Relaxed structures from a DFT study of these cases:
- a 2-atom Mn cluster on bare monoclinic HfO2(-111)
- a single Mn adatom on bare monoclinic HfO2(-111)
- a 3-atom Mn cluster on bare monoclinic HfO2(-111)
- a 4-atom Mn cluster on bare monoclinic HfO2(-111)
- a 5-atom Mn cluster on bare monoclinic HfO2(-111)
- a 6-atom Mn cluster on bare monoclinic HfO2(-111)

They can include metastable forms and reference structures, such as a clean host or a free molecule. Learned potentials proposed many of the starting structures, and made any amorphous part.

A slab (Hf36Mn3O72, net moment 3 μB), relaxed in r2SCAN+rVV10 with the first 36 atoms held:
111
Lattice="11.8704 0 0 -4.9449 11.0328 0 0 0 27.3" pbc="T T F"
O 7.924 3.174 2
O 2.319 6.852 2
O -3.286 10.529 2
O 10.59 0.416 2.448
O 4.985 4.093 2.448
O -0.62 7.771 2.448
O 4.385 0.5 2.553
O -1.22 4.177 2.553
O 5.045 7.855 2.553
O 8.164 0.628 2.949
Hf 9.442 2.306 2.904
O 2.559 4.306 2.949
Hf 3.837 5.984 2.904
O -3.046 7.983 2.949
Hf -1.768 9.662 2.904
O 1.771 1.988 3.136
O 8.036 5.665 3.136
O 2.431 9.343 3.136
Hf 3.79 2.556 3.16
Hf -1.815 6.234 3.16
Hf 4.451 9.911 3.16
Hf 6.25 0.095 3.445
Hf 0.579 0.316 3.425
Hf 0.645 3.772 3.445
Hf 6.844 3.994 3.425
Hf 6.91 7.45 3.445
Hf 1.239 7.671 3.425
O 5.826 2.098 3.943
O 0.221 5.776 3.943
O 6.486 9.454 3.943
O -0.571 2.208 4.154
O 5.695 5.886 4.154
O 0.09 9.564 4.154
O 8.513 3.06 4.492
O 2.908 6.738 4.492
O -2.697 10.416 4.492
O 3.738 2.921 5.122
O -1.862 6.58 5.13
O 4.401 10.273 5.133
O 6.641 0.166 5.495
O 1.038 3.866 5.5
O 7.301 7.535 5.495
O 0.229 0.272 5.737
O 6.494 3.953 5.729
O 0.892 7.623 5.734
Hf 5.49 2.026 6.047
Hf -0.115 5.697 6.033
Hf 6.141 9.387 6.029
O 4.211 0.424 6.155
O -1.396 4.111 6.179
O 4.867 7.793 6.161
Hf -0.282 2.256 6.277
Hf 5.979 5.923 6.272
Hf 0.377 9.603 6.268
Hf 8.529 3.52 6.496
Hf 2.934 7.229 6.493
Hf -2.666 10.904 6.49
O 9.659 1.678 6.604
O 4.053 5.362 6.618
O -1.562 9.028 6.587
Hf 2.789 3.75 6.748
Hf -2.833 7.444 6.731
Hf 8.363 0.1 6.753
O 1.763 1.847 7.049
O 8.036 5.512 7.049
O 2.424 9.204 7.06
O 7.226 1.923 7.247
O 1.623 5.613 7.289
O -3.993 9.275 7.271
O 4.47 2.819 7.626
O -1.09 6.553 7.645
O 5.169 10.224 7.652
O -0.219 2.804 8.273
O 6.072 6.537 8.257
O 0.413 10.136 8.271
O 8.872 3.607 8.64
O 3.26 7.265 8.618
O -2.372 10.912 8.593
O -3.167 7.37 8.829
O 8.043 0.044 8.857
O 2.451 3.721 8.866
Hf 1.422 1.798 9.328
O 6.431 3.855 9.296
Hf 7.726 5.437 9.257
Hf 2.014 5.715 9.333
Hf 2.075 9.193 9.347
Hf -3.593 9.367 9.314
Hf 7.701 2.047 9.404
O 0.237 0.126 9.578
Hf -1.127 6.927 9.607
O 0.893 7.512 9.579
Hf 5.149 10.615 9.61
Hf 4.44 3.25 9.651
Hf 5.066 7.232 9.804
O 5.706 1.505 9.898
Hf -1.145 3.502 9.886
O 0.124 5.203 9.885
O 6.396 8.838 9.917
Hf -0.563 10.826 9.853
O 9.628 1.594 10.142
O -1.723 8.978 10.215
O 3.263 1.643 10.291
O -2.321 5.398 10.305
O 3.911 5.353 10.267
O 3.943 9.062 10.306
O 0.373 2.617 10.769
O 6.544 6.181 10.788
O 0.985 9.994 10.774
Mn 6.189 2.038 11.791
Mn 5.68 4.819 11.924
Mn 5.658 3.21 13.926

A slab (Hf36Mn3O72, net moment 3 μB), relaxed in PBEsol with the first 36 atoms held:
111
Lattice="11.8704 0 0 -4.9449 11.0328 0 0 0 27.3" pbc="T T F"
O 7.924 3.174 2
O 2.319 6.852 2
O -3.286 10.529 2
O 10.59 0.416 2.448
O 4.985 4.093 2.448
O -0.62 7.771 2.448
O 4.385 0.5 2.553
O -1.22 4.177 2.553
O 5.045 7.855 2.553
O 8.164 0.628 2.949
Hf 9.442 2.306 2.904
O 2.559 4.306 2.949
Hf 3.837 5.984 2.904
O -3.046 7.983 2.949
Hf -1.768 9.662 2.904
O 1.771 1.988 3.136
O 8.036 5.665 3.136
O 2.431 9.343 3.136
Hf 3.79 2.556 3.16
Hf -1.815 6.234 3.16
Hf 4.451 9.911 3.16
Hf 6.25 0.095 3.445
Hf 0.579 0.316 3.425
Hf 0.645 3.772 3.445
Hf 6.844 3.994 3.425
Hf 6.91 7.45 3.445
Hf 1.239 7.671 3.425
O 5.826 2.098 3.943
O 0.221 5.776 3.943
O 6.486 9.454 3.943
O -0.571 2.208 4.154
O 5.695 5.886 4.154
O 0.09 9.564 4.154
O 8.513 3.06 4.492
O 2.908 6.738 4.492
O -2.697 10.416 4.492
O 3.73 2.882 5.134
O -1.879 6.561 5.131
O 4.398 10.239 5.127
O 6.635 0.183 5.498
O 1.026 3.861 5.502
O 7.294 7.521 5.499
O 0.226 0.264 5.73
O 6.487 3.931 5.719
O 0.895 7.62 5.741
Hf 5.474 2.014 6.028
Hf -0.143 5.711 6.042
Hf 6.165 9.367 6.032
O 4.211 0.43 6.228
O -1.393 4.096 6.211
O 4.881 7.775 6.228
Hf -0.279 2.241 6.272
Hf 5.974 5.914 6.256
Hf 0.376 9.61 6.3
Hf 8.536 3.517 6.477
O 4.022 5.343 6.549
Hf 2.928 7.193 6.481
Hf -2.69 10.874 6.514
O 9.639 1.672 6.566
O -1.556 9.04 6.556
Hf 8.38 0.079 6.731
Hf 2.756 3.753 6.75
Hf -2.815 7.462 6.77
O 1.75 1.841 7.048
O 7.998 5.493 7.032
O 2.459 9.178 7.037
O 7.22 1.918 7.28
O 1.608 5.6 7.298
O -3.972 9.274 7.262
O 4.519 2.899 7.643
O -1.103 6.56 7.641
O 5.173 10.253 7.618
O -0.28 2.669 8.3
O 5.942 6.287 8.303
O 0.477 10.081 8.291
O 8.809 3.583 8.614
O 3.191 7.242 8.627
O -2.417 10.971 8.65
O 2.415 3.681 8.839
O -3.244 7.29 8.809
O 3.098 11.024 8.831
Hf 7.684 5.378 9.203
Hf 2.11 9.103 9.249
Hf 1.404 1.745 9.34
Hf 7.596 1.992 9.329
Hf 1.985 5.668 9.35
Hf -3.602 9.334 9.437
O 0.183 0.087 9.642
Hf 4.461 3.236 9.608
Hf 5.123 10.554 9.585
O 6.478 3.792 9.677
Hf -1.18 6.849 9.695
O 6.3 8.785 9.703
O -1.462 8.916 9.678
O 0.052 5.114 9.81
O 0.928 7.459 9.839
O 5.705 1.483 9.867
Hf -1.185 3.41 9.896
Hf 5.067 7.138 9.861
Hf -0.607 10.895 9.882
O 9.453 1.602 10.22
O 3.867 5.287 10.239
O 3.274 1.728 10.303
O 3.925 9.007 10.308
O 9.407 5.327 10.425
O 0.32 2.564 10.789
O 6.705 6.347 10.8
O 1.095 9.979 10.813
Mn 8.417 7.006 11.615
Mn -1.933 8.974 11.648
Mn 0.239 8.668 11.834

A slab (Hf36Mn3O72, net moment 5 μB), relaxed in rev-vdW-DF2 with the first 36 atoms held:
111
Lattice="11.8704 0 0 -4.9449 11.0328 0 0 0 27.3" pbc="T T F"
O 7.924 3.174 2
O 2.319 6.852 2
O -3.286 10.529 2
O 10.59 0.416 2.448
O 4.985 4.093 2.448
O -0.62 7.771 2.448
O 4.385 0.5 2.553
O -1.22 4.177 2.553
O 5.045 7.855 2.553
O 8.164 0.628 2.949
Hf 9.442 2.306 2.904
O 2.559 4.306 2.949
Hf 3.837 5.984 2.904
O -3.046 7.983 2.949
Hf -1.768 9.662 2.904
O 1.771 1.988 3.136
O 8.036 5.665 3.136
O 2.431 9.343 3.136
Hf 3.79 2.556 3.16
Hf -1.815 6.234 3.16
Hf 4.451 9.911 3.16
Hf 6.25 0.095 3.445
Hf 0.579 0.316 3.425
Hf 0.645 3.772 3.445
Hf 6.844 3.994 3.425
Hf 6.91 7.45 3.445
Hf 1.239 7.671 3.425
O 5.826 2.098 3.943
O 0.221 5.776 3.943
O 6.486 9.454 3.943
O -0.571 2.208 4.154
O 5.695 5.886 4.154
O 0.09 9.564 4.154
O 8.513 3.06 4.492
O 2.908 6.738 4.492
O -2.697 10.416 4.492
O 3.73 2.89 5.145
O 4.393 10.24 5.14
O -1.884 6.572 5.153
O 6.639 0.181 5.508
O 1.03 3.864 5.514
O 7.304 7.521 5.518
O 6.492 3.938 5.744
O 0.219 0.261 5.752
O 0.889 7.619 5.754
Hf 5.475 2.017 6.047
Hf -0.145 5.717 6.063
Hf 6.168 9.369 6.056
O 4.207 0.429 6.234
O -1.397 4.099 6.224
O 4.879 7.775 6.238
Hf -0.278 2.243 6.298
Hf 5.978 5.918 6.288
Hf 0.372 9.609 6.315
Hf 8.534 3.515 6.5
Hf 2.926 7.191 6.497
Hf -2.695 10.869 6.534
O 9.639 1.666 6.588
O 4.027 5.341 6.574
O -1.559 9.031 6.593
Hf 8.376 0.071 6.754
Hf 2.757 3.745 6.771
Hf -2.822 7.452 6.822
O 1.756 1.837 7.067
O 8.013 5.499 7.09
O 2.437 9.175 7.071
O 7.209 1.908 7.311
O 1.606 5.598 7.325
O -3.98 9.27 7.309
O 4.529 2.894 7.681
O -1.092 6.553 7.7
O 5.162 10.229 7.659
O -0.276 2.686 8.335
O 5.956 6.3 8.348
O 0.445 10.085 8.331
O 8.806 3.558 8.635
O 3.214 7.245 8.649
O -2.389 10.97 8.682
O 2.423 3.674 8.872
O -3.225 7.309 8.909
O 3.089 11.018 8.869
Hf 7.71 5.381 9.285
Hf 2.085 9.103 9.302
Hf 1.405 1.758 9.402
Hf 7.595 1.985 9.374
Hf 1.991 5.663 9.388
Hf -3.599 9.369 9.517
O 0.166 0.102 9.628
Hf 5.108 10.554 9.638
Hf 4.464 3.241 9.659
O 6.488 3.792 9.745
Hf -1.158 6.82 9.766
O 0.931 7.446 9.834
O 6.297 8.786 9.788
O 5.698 1.469 9.899
O 0.083 5.096 9.873
Hf 5.035 7.142 9.898
O -1.47 8.887 9.852
Hf -0.615 10.898 9.928
Hf -1.198 3.409 9.951
O 9.446 1.59 10.289
O 3.865 5.29 10.302
O 3.276 1.74 10.38
O 9.461 5.256 10.425
O 3.898 9.003 10.382
O 0.321 2.556 10.857
O 6.659 6.321 10.888
O 1.05 9.959 10.876
Mn 8.057 7.322 11.847
Mn -1.999 8.95 11.871
Mn 0.339 8.657 12.093

A slab (Hf36Mn3O72, net moment 3 μB), relaxed in PBEsol with the first 36 atoms held:
111
Lattice="11.8704 0 0 -4.9449 11.0328 0 0 0 27.3" pbc="T T F"
O 7.924 3.174 2
O 2.319 6.852 2
O -3.286 10.529 2
O 10.59 0.416 2.448
O 4.985 4.093 2.448
O -0.62 7.771 2.448
O 4.385 0.5 2.553
O -1.22 4.177 2.553
O 5.045 7.855 2.553
O 8.164 0.628 2.949
Hf 9.442 2.306 2.904
O 2.559 4.306 2.949
Hf 3.837 5.984 2.904
O -3.046 7.983 2.949
Hf -1.768 9.662 2.904
O 1.771 1.988 3.136
O 8.036 5.665 3.136
O 2.431 9.343 3.136
Hf 3.79 2.556 3.16
Hf -1.815 6.234 3.16
Hf 4.451 9.911 3.16
Hf 6.25 0.095 3.445
Hf 0.579 0.316 3.425
Hf 0.645 3.772 3.445
Hf 6.844 3.994 3.425
Hf 6.91 7.45 3.445
Hf 1.239 7.671 3.425
O 5.826 2.098 3.943
O 0.221 5.776 3.943
O 6.486 9.454 3.943
O -0.571 2.208 4.154
O 5.695 5.886 4.154
O 0.09 9.564 4.154
O 8.513 3.06 4.492
O 2.908 6.738 4.492
O -2.697 10.416 4.492
O 3.736 2.917 5.119
O -1.864 6.576 5.13
O 4.397 10.266 5.133
O 6.64 0.164 5.492
O 1.035 3.867 5.498
O 7.298 7.534 5.495
O 0.23 0.268 5.731
O 6.495 3.952 5.724
O 0.893 7.621 5.73
Hf 5.49 2.019 6.038
Hf -0.121 5.691 6.027
Hf 6.137 9.383 6.022
O 4.208 0.419 6.151
O -1.401 4.107 6.179
O 4.863 7.789 6.166
Hf -0.281 2.256 6.273
Hf 5.981 5.923 6.274
Hf 0.379 9.604 6.266
Hf 8.52 3.514 6.497
Hf 2.928 7.224 6.492
Hf -2.671 10.9 6.489
O 9.658 1.677 6.599
O 4.051 5.361 6.615
O -1.56 9.026 6.591
Hf 2.79 3.749 6.746
Hf -2.834 7.443 6.735
Hf 8.362 0.103 6.757
O 1.757 1.845 7.047
O 8.033 5.509 7.054
O 2.418 9.2 7.061
O 7.223 1.919 7.242
O 1.62 5.611 7.289
O -3.991 9.271 7.267
O 4.465 2.811 7.612
O -1.094 6.551 7.637
O 5.172 10.23 7.643
O -0.218 2.808 8.269
O 6.071 6.534 8.259
O 0.421 10.16 8.268
O 8.87 3.605 8.644
O 3.258 7.257 8.624
O -2.372 10.912 8.591
O -3.169 7.366 8.831
O 8.042 0.035 8.857
O 2.444 3.72 8.86
Hf 1.418 1.79 9.322
O 6.418 3.85 9.275
Hf 7.722 5.425 9.262
Hf 2.012 5.711 9.327
Hf 2.072 9.186 9.339
Hf -3.585 9.368 9.307
Hf 7.72 2.038 9.41
O 0.239 0.12 9.58
Hf 4.425 3.234 9.634
Hf -1.13 6.924 9.596
O 0.889 7.503 9.56
Hf 5.149 10.613 9.6
Hf 5.068 7.251 9.8
O 5.712 1.515 9.95
Hf -1.144 3.501 9.879
O 0.128 5.204 9.895
O 6.395 8.845 9.909
Hf -0.553 10.824 9.857
O 9.642 1.587 10.134
O -1.721 8.976 10.207
O 3.256 1.637 10.284
O 3.928 5.336 10.276
O -2.316 5.396 10.298
O 3.944 9.063 10.297
O 0.372 2.615 10.765
O 6.545 6.211 10.79
O 0.972 9.957 10.768
Mn 6.276 2.336 11.671
Mn 5.574 4.83 11.699
Mn 6.556 3.765 13.496

A slab (Hf36Mn3O72, net moment 3 μB), relaxed in rev-vdW-DF2 with the first 36 atoms held:
111
Lattice="11.8704 0 0 -4.9449 11.0328 0 0 0 27.3" pbc="T T F"
O 7.924 3.174 2
O 2.319 6.852 2
O -3.286 10.529 2
O 10.59 0.416 2.448
O 4.985 4.093 2.448
O -0.62 7.771 2.448
O 4.385 0.5 2.553
O -1.22 4.177 2.553
O 5.045 7.855 2.553
O 8.164 0.628 2.949
Hf 9.442 2.306 2.904
O 2.559 4.306 2.949
Hf 3.837 5.984 2.904
O -3.046 7.983 2.949
Hf -1.768 9.662 2.904
O 1.771 1.988 3.136
O 8.036 5.665 3.136
O 2.431 9.343 3.136
Hf 3.79 2.556 3.16
Hf -1.815 6.234 3.16
Hf 4.451 9.911 3.16
Hf 6.25 0.095 3.445
Hf 0.579 0.316 3.425
Hf 0.645 3.772 3.445
Hf 6.844 3.994 3.425
Hf 6.91 7.45 3.445
Hf 1.239 7.671 3.425
O 5.826 2.098 3.943
O 0.221 5.776 3.943
O 6.486 9.454 3.943
O -0.571 2.208 4.154
O 5.695 5.886 4.154
O 0.09 9.564 4.154
O 8.513 3.06 4.492
O 2.908 6.738 4.492
O -2.697 10.416 4.492
O 3.736 2.923 5.134
O -1.866 6.583 5.145
O 4.395 10.271 5.147
O 6.645 0.17 5.506
O 1.04 3.868 5.512
O 7.304 7.54 5.509
O 6.49 3.949 5.746
O 0.225 0.266 5.753
O 0.889 7.62 5.751
Hf -0.12 5.696 6.048
Hf 6.139 9.386 6.045
Hf 5.487 2.024 6.062
O 4.205 0.418 6.162
O -1.402 4.108 6.195
O 4.862 7.788 6.178
Hf -0.28 2.257 6.298
Hf 5.982 5.926 6.298
Hf 0.379 9.607 6.288
Hf 8.521 3.514 6.516
Hf 2.928 7.221 6.514
Hf -2.674 10.896 6.511
O 9.659 1.672 6.623
O 4.053 5.356 6.649
O -1.559 9.024 6.617
Hf 8.362 0.093 6.783
Hf 2.786 3.741 6.774
Hf -2.835 7.437 6.763
O 1.756 1.841 7.071
O 8.034 5.511 7.074
O 2.416 9.2 7.087
O 7.221 1.913 7.283
O 1.614 5.607 7.323
O -3.998 9.268 7.31
O 4.458 2.79 7.662
O -1.092 6.54 7.682
O 5.171 10.213 7.691
O -0.223 2.8 8.315
O 6.061 6.538 8.304
O 0.418 10.16 8.309
O -2.37 10.914 8.631
O 8.882 3.601 8.674
O 3.26 7.268 8.656
O 8.04 0.041 8.9
O 2.442 3.715 8.901
O -3.169 7.361 8.875
O 6.418 3.846 9.246
Hf 7.717 5.424 9.304
Hf 1.426 1.793 9.375
Hf 7.696 2.049 9.445
Hf 2.006 5.713 9.373
Hf 2.072 9.188 9.392
Hf -3.594 9.364 9.364
O 0.232 0.122 9.628
O 0.88 7.509 9.613
Hf 4.441 3.267 9.692
Hf -1.138 6.919 9.657
Hf 5.144 10.608 9.662
Hf -1.148 3.492 9.943
Hf 5.057 7.226 9.873
Hf -0.56 10.826 9.912
O 5.723 1.518 10.012
O 0.122 5.198 9.957
O 6.397 8.833 9.995
O 9.611 1.591 10.22
O 3.27 1.647 10.349
O 3.895 5.342 10.321
O -1.73 8.979 10.281
O -2.329 5.384 10.372
O 3.935 9.059 10.375
O 0.38 2.606 10.832
O 6.546 6.154 10.848
O 0.979 9.969 10.835
Mn 6.172 2.213 11.824
Mn 5.645 4.84 11.973
Mn 5.711 3.35 13.881

A slab (Hf36Mn4O72, net moment 18 μB), relaxed in r2SCAN+rVV10 with the first 36 atoms held:
112
Lattice="11.8704 0 0 -4.9449 11.0328 0 0 0 27.3" pbc="T T F"
O 7.924 3.174 2
O 2.319 6.852 2
O -3.286 10.529 2
O 10.59 0.416 2.448
O 4.985 4.093 2.448
O -0.62 7.771 2.448
O 4.385 0.5 2.553
O -1.22 4.177 2.553
O 5.045 7.855 2.553
O 8.164 0.628 2.949
Hf 9.442 2.306 2.904
O 2.559 4.306 2.949
Hf 3.837 5.984 2.904
O -3.046 7.983 2.949
Hf -1.768 9.662 2.904
O 1.771 1.988 3.136
O 8.036 5.665 3.136
O 2.431 9.343 3.136
Hf 3.79 2.556 3.16
Hf -1.815 6.234 3.16
Hf 4.451 9.911 3.16
Hf 6.25 0.095 3.445
Hf 0.579 0.316 3.425
Hf 0.645 3.772 3.445
Hf 6.844 3.994 3.425
Hf 6.91 7.45 3.445
Hf 1.239 7.671 3.425
O 5.826 2.098 3.943
O 0.221 5.776 3.943
O 6.486 9.454 3.943
O -0.571 2.208 4.154
O 5.695 5.886 4.154
O 0.09 9.564 4.154
O 8.513 3.06 4.492
O 2.908 6.738 4.492
O -2.697 10.416 4.492
O 3.735 2.902 5.132
O -1.864 6.572 5.127
O 4.395 10.262 5.135
O 6.637 0.163 5.502
O 1.042 3.862 5.503
O 7.295 7.543 5.497
O 0.227 0.27 5.744
O 6.491 3.95 5.731
O 0.89 7.615 5.729
Hf -0.115 5.693 6.031
Hf 5.49 2.028 6.057
Hf 6.125 9.397 6.051
O 4.216 0.424 6.204
O -1.391 4.111 6.187
O 4.869 7.78 6.171
Hf -0.274 2.26 6.296
Hf 5.974 5.923 6.265
Hf 0.368 9.6 6.252
Hf 8.534 3.512 6.487
Hf 2.942 7.199 6.477
O -1.578 9.031 6.546
Hf -2.679 10.899 6.498
O 9.66 1.678 6.586
O 4.045 5.354 6.599
Hf -2.834 7.458 6.714
Hf 8.387 0.102 6.766
Hf 2.791 3.729 6.771
O 8.032 5.522 7.017
O 2.412 9.184 7.039
O 1.766 1.837 7.06
O 7.235 1.921 7.25
O 1.626 5.602 7.291
O -4.006 9.283 7.288
O -1.087 6.575 7.633
O 4.496 2.856 7.652
O 5.148 10.2 7.682
O -0.225 2.785 8.289
O 6.046 6.463 8.283
O 0.364 10.005 8.286
O 8.852 3.634 8.61
O 3.262 7.274 8.614
O -2.382 10.881 8.609
O -3.177 7.379 8.808
O 3.078 11.025 8.846
O 2.44 3.69 8.885
Hf 7.768 5.44 9.189
Hf 2.099 9.1 9.202
Hf 2.008 5.692 9.333
Hf -3.633 9.358 9.339
Hf 1.361 1.803 9.373
Hf 7.65 2.034 9.411
O 6.436 3.839 9.4
Hf -1.12 6.951 9.592
O 0.9 7.5 9.612
O 0.22 0.094 9.658
Hf 4.436 3.204 9.705
Hf 5.112 10.585 9.724
O 5.668 1.422 9.769
Hf -0.588 10.799 9.838
Hf -1.2 3.552 9.909
O 0.115 5.21 9.876
Hf 5.084 7.1 9.877
O 6.339 8.783 9.944
O 9.69 1.615 9.977
O 3.865 5.334 10.248
O -1.738 8.969 10.243
O 3.241 1.605 10.312
O -2.316 5.453 10.28
O 3.814 8.99 10.432
O 0.332 2.647 10.797
O 6.593 6.069 10.806
O 1.083 9.991 10.791
Mn 6.664 4.189 11.651
Mn 2.825 10.374 11.848
Mn 6.15 1.579 11.889
Mn 8.824 1.726 11.967

A slab (Hf36Mn4O72), relaxed in r2SCAN+rVV10 with the first 36 atoms held:
112
Lattice="11.8704 0 0 -4.9449 11.0328 0 0 0 27.3" pbc="T T F"
O 7.924 3.174 2
O 2.319 6.852 2
O -3.286 10.529 2
O 10.59 0.416 2.448
O 4.985 4.093 2.448
O -0.62 7.771 2.448
O 4.385 0.5 2.553
O -1.22 4.177 2.553
O 5.045 7.855 2.553
O 8.164 0.628 2.949
Hf 9.442 2.306 2.904
O 2.559 4.306 2.949
Hf 3.837 5.984 2.904
O -3.046 7.983 2.949
Hf -1.768 9.662 2.904
O 1.771 1.988 3.136
O 8.036 5.665 3.136
O 2.431 9.343 3.136
Hf 3.79 2.556 3.16
Hf -1.815 6.234 3.16
Hf 4.451 9.911 3.16
Hf 6.25 0.095 3.445
Hf 0.579 0.316 3.425
Hf 0.645 3.772 3.445
Hf 6.844 3.994 3.425
Hf 6.91 7.45 3.445
Hf 1.239 7.671 3.425
O 5.826 2.098 3.943
O 0.221 5.776 3.943
O 6.486 9.454 3.943
O -0.571 2.208 4.154
O 5.695 5.886 4.154
O 0.09 9.564 4.154
O 8.513 3.06 4.492
O 2.908 6.738 4.492
O -2.697 10.416 4.492
O 3.735 2.904 5.12
O -1.868 6.561 5.132
O 4.391 10.246 5.138
O 6.636 0.154 5.505
O 1.032 3.865 5.5
O 7.296 7.533 5.495
O 0.224 0.26 5.737
O 6.488 3.952 5.726
O 0.9 7.627 5.73
Hf 5.488 2.031 6.048
Hf -0.116 5.697 6.031
Hf 6.137 9.383 6.031
O 4.221 0.417 6.217
O -1.379 4.108 6.219
O 4.874 7.783 6.196
Hf -0.282 2.248 6.296
Hf 5.976 5.916 6.279
Hf 0.374 9.593 6.272
Hf 8.536 3.519 6.494
Hf 2.937 7.221 6.498
O -1.582 9.026 6.547
Hf -2.678 10.892 6.482
O 9.647 1.669 6.569
O 4.039 5.364 6.605
Hf 2.778 3.748 6.743
Hf -2.838 7.438 6.728
Hf 8.37 0.098 6.76
O 1.766 1.84 7.03
O 8.026 5.511 7.042
O 2.419 9.198 7.098
O 7.242 1.934 7.231
O 1.615 5.616 7.286
O -4.005 9.262 7.282
O 4.46 2.853 7.61
O -1.069 6.601 7.64
O 5.179 10.221 7.661
O -0.286 2.629 8.312
O 6.045 6.45 8.302
O 0.361 9.965 8.311
O 8.906 3.64 8.642
O 3.219 7.263 8.634
O -2.414 10.892 8.588
O 2.409 3.687 8.847
O -3.17 7.346 8.824
O 8.045 0.029 8.855
Hf 1.375 1.761 9.319
O 6.385 3.824 9.288
Hf 7.722 5.414 9.271
Hf 1.988 5.698 9.333
Hf -3.628 9.33 9.331
Hf 7.649 2.078 9.391
Hf 2.093 9.174 9.355
Hf 4.403 3.203 9.638
Hf -1.106 6.978 9.599
Hf 5.14 10.535 9.633
O 0.228 0.062 9.675
O 5.651 1.439 9.664
O 0.055 5.194 9.798
O 0.911 7.524 9.753
Hf -0.628 10.834 9.796
Hf 5.05 7.09 9.879
O 6.375 8.745 9.917
Hf -1.153 3.491 9.977
O 9.636 1.518 10.194
O 3.825 5.313 10.228
O -1.739 8.982 10.229
O 3.247 1.61 10.293
O 3.921 9.007 10.338
O -2.333 5.569 10.472
O 0.43 2.641 10.773
O 6.509 6.005 10.832
O 1.013 10.178 10.85
Mn 6.495 3.954 11.649
Mn 6.383 1.016 11.721
Mn 8.81 2.162 11.999
Mn 8.997 4.674 12.235

A slab (Hf36Mn4O72, net moment 8 μB), relaxed in r2SCAN+rVV10 with the first 36 atoms held:
112
Lattice="11.8704 0 0 -4.9449 11.0328 0 0 0 27.3" pbc="T T F"
O 7.924 3.174 2
O 2.319 6.852 2
O -3.286 10.529 2
O 10.59 0.416 2.448
O 4.985 4.093 2.448
O -0.62 7.771 2.448
O 4.385 0.5 2.553
O -1.22 4.177 2.553
O 5.045 7.855 2.553
O 8.164 0.628 2.949
Hf 9.442 2.306 2.904
O 2.559 4.306 2.949
Hf 3.837 5.984 2.904
O -3.046 7.983 2.949
Hf -1.768 9.662 2.904
O 1.771 1.988 3.136
O 8.036 5.665 3.136
O 2.431 9.343 3.136
Hf 3.79 2.556 3.16
Hf -1.815 6.234 3.16
Hf 4.451 9.911 3.16
Hf 6.25 0.095 3.445
Hf 0.579 0.316 3.425
Hf 0.645 3.772 3.445
Hf 6.844 3.994 3.425
Hf 6.91 7.45 3.445
Hf 1.239 7.671 3.425
O 5.826 2.098 3.943
O 0.221 5.776 3.943
O 6.486 9.454 3.943
O -0.571 2.208 4.154
O 5.695 5.886 4.154
O 0.09 9.564 4.154
O 8.513 3.06 4.492
O 2.908 6.738 4.492
O -2.697 10.416 4.492
O 3.741 2.896 5.126
O -1.871 6.583 5.134
O 4.396 10.259 5.132
O 6.648 0.185 5.503
O 1.03 3.864 5.497
O 7.297 7.517 5.5
O 0.225 0.274 5.729
O 6.495 3.938 5.727
O 0.886 7.626 5.744
Hf 5.49 2.016 6.031
Hf -0.139 5.719 6.052
Hf 6.151 9.382 6.055
O 4.213 0.435 6.184
O -1.395 4.101 6.174
O 4.875 7.781 6.2
Hf -0.29 2.245 6.267
Hf 5.974 5.922 6.252
Hf 0.386 9.615 6.297
Hf 8.548 3.522 6.477
Hf 2.926 7.223 6.5
Hf -2.677 10.872 6.485
O 9.652 1.675 6.6
O 4.03 5.353 6.551
O -1.549 9.033 6.586
Hf 2.77 3.781 6.714
Hf 8.393 0.054 6.767
Hf -2.82 7.458 6.763
O 1.766 1.845 7.022
O 8.018 5.505 7.039
O 2.427 9.193 7.06
O -3.975 9.279 7.243
O 7.232 1.925 7.289
O 1.6 5.605 7.289
O 4.519 2.898 7.631
O -1.116 6.521 7.677
O 5.157 10.212 7.655
O -0.221 2.773 8.292
O 5.978 6.343 8.286
O 0.434 10.142 8.289
O 8.873 3.597 8.614
O 3.228 7.203 8.608
O -2.359 10.989 8.604
O 2.428 3.701 8.808
O -3.187 7.347 8.84
O 8.043 0.013 8.881
Hf 1.509 1.758 9.204
Hf 7.712 5.422 9.203
Hf 7.613 2.015 9.331
Hf 1.979 5.678 9.34
O 0.165 0.153 9.44
Hf 2.013 9.158 9.375
Hf -3.544 9.387 9.403
Hf 4.492 3.278 9.588
O 6.508 3.828 9.602
Hf -1.149 6.9 9.723
O 0.887 7.444 9.665
Hf 5.083 10.559 9.696
Hf 5.027 7.127 9.839
O 6.339 8.791 9.797
O 5.724 1.535 9.881
Hf -1.177 3.416 9.884
O 0.08 5.098 9.944
Hf -0.55 10.909 9.915
O -1.492 8.954 9.954
O 9.469 1.652 10.243
O 3.876 5.294 10.242
O 3.299 1.787 10.274
O 3.9 8.963 10.303
O 9.423 5.314 10.434
O 0.336 2.384 10.819
O 6.694 6.318 10.791
O 0.987 10.004 10.801
Mn 0.404 0.502 11.684
Mn 8.431 6.734 11.835
Mn 6.859 9.008 11.917
Mn -2.388 9.122 11.913
